Relaxed point defects in Ti2W3N5 (Amm2)

Each is one defect in a periodic cell, named by the atoms that it adds and removes. Nearby atoms may have rearranged, and its site needn't be the most stable one. Unless it was free, the lattice is the bulk crystal's, which may come from another functional.

One N vacancy (N59Ti24W36), relaxed in r2SCAN:
119
Lattice="0 8.5636 0 -11.1749 0 0 0 -12.8455 12.3681" pbc="T T T"
Ti -11.166 0 0.018
W -8.374 0 -0.001
Ti -5.583 0 0.035
W -2.791 0 0.002
Ti -11.172 2.855 0.02
W -8.374 2.854 0
Ti -5.585 2.853 0.03
Ti -11.172 5.709 0.02
W -8.374 5.709 0
Ti -5.585 5.711 0.03
N -9.79 0 1.641
N -6.971 0 1.65
N -4.203 0 1.647
N -1.382 0 1.639
N -9.791 2.854 1.641
N -6.969 2.855 1.645
N -4.203 2.854 1.643
N -1.383 2.853 1.636
N -9.791 5.71 1.641
N -6.969 5.709 1.645
N -4.203 5.71 1.643
N -1.383 5.71 1.636
Ti -8.382 -1.427 2.499
W -5.588 -1.428 2.461
Ti -2.795 -1.427 2.496
W 0 -1.426 2.452
Ti -8.382 1.427 2.499
W -5.588 1.428 2.461
Ti -2.795 1.427 2.496
W 0 1.426 2.452
Ti -8.382 4.282 2.498
W -5.588 4.282 2.459
Ti -2.795 4.282 2.495
W -0.001 4.282 2.451
N -9.764 -1.425 4.116
N -7.004 -1.427 4.12
N -4.178 -1.427 4.118
N -1.419 -1.426 4.113
N -9.764 1.425 4.116
N -7.004 1.427 4.12
N -4.178 1.427 4.118
N -1.419 1.426 4.113
N -9.765 4.282 4.116
N -7.005 4.282 4.12
N -4.178 4.282 4.116
N -1.418 4.282 4.114
W -8.388 -2.856 4.929
W -2.8 -2.855 4.924
Ti -0.004 -2.85 4.95
W -8.386 0 4.928
W -2.796 0 4.923
W -8.388 2.856 4.929
W -2.8 2.855 4.924
Ti -0.004 2.85 4.95
Ti -5.593 -2.856 4.957
Ti -5.591 0 4.954
Ti -0.003 0 4.954
Ti -5.593 2.856 4.957
N -9.807 -5.711 6.591
N -6.967 -5.709 6.598
N -4.217 -5.706 6.594
N -1.406 -5.73 6.586
N -9.807 -2.852 6.591
N -6.967 -2.855 6.598
N -4.217 -2.858 6.594
N -1.406 -2.833 6.586
N -9.802 0 6.597
N -6.97 0 6.592
N -4.211 0 6.593
N -1.381 0 6.591
Ti -8.39 -7.129 7.424
W -5.593 -7.138 7.401
Ti -2.796 -7.138 7.416
W -0.005 -7.125 7.399
Ti -8.435 -4.282 7.447
W -5.605 -4.282 7.408
Ti -2.796 -4.282 7.415
W -0.022 -4.282 7.384
Ti -8.39 -1.435 7.424
W -5.593 -1.426 7.401
Ti -2.796 -1.426 7.416
W -0.005 -1.439 7.399
N -9.763 -7.127 9.081
N -6.975 -7.147 9.075
N -4.182 -7.133 9.076
N -1.419 -7.137 9.065
N -7.016 -4.282 9.096
N -4.181 -4.282 9.077
N -1.382 -4.282 9.073
N -9.763 -1.436 9.081
N -6.975 -1.417 9.075
N -4.182 -1.43 9.076
N -1.419 -1.427 9.065
W -11.169 -8.564 9.901
W -8.382 -8.564 9.921
W -5.581 -8.564 9.904
W -2.788 -8.564 9.909
W -11.12 -5.681 9.881
W -8.392 -5.719 9.927
W -5.591 -5.703 9.906
W -2.783 -5.709 9.916
W -11.12 -2.883 9.881
W -5.591 -2.86 9.906
W -2.783 -2.855 9.916
W -8.392 -2.845 9.927
N -1.416 -11.425 11.546
N -1.396 -8.564 11.547
N -1.416 -5.703 11.546
N -9.759 -11.417 11.554
N -6.962 -11.427 11.576
N -4.184 -11.42 11.551
N -9.777 -8.564 11.552
N -6.98 -8.564 11.556
N -4.183 -8.564 11.551
N -9.759 -5.71 11.554
N -6.962 -5.7 11.576
N -4.184 -5.708 11.551
W -2.789 -9.993 12.366
W -2.789 -7.134 12.366
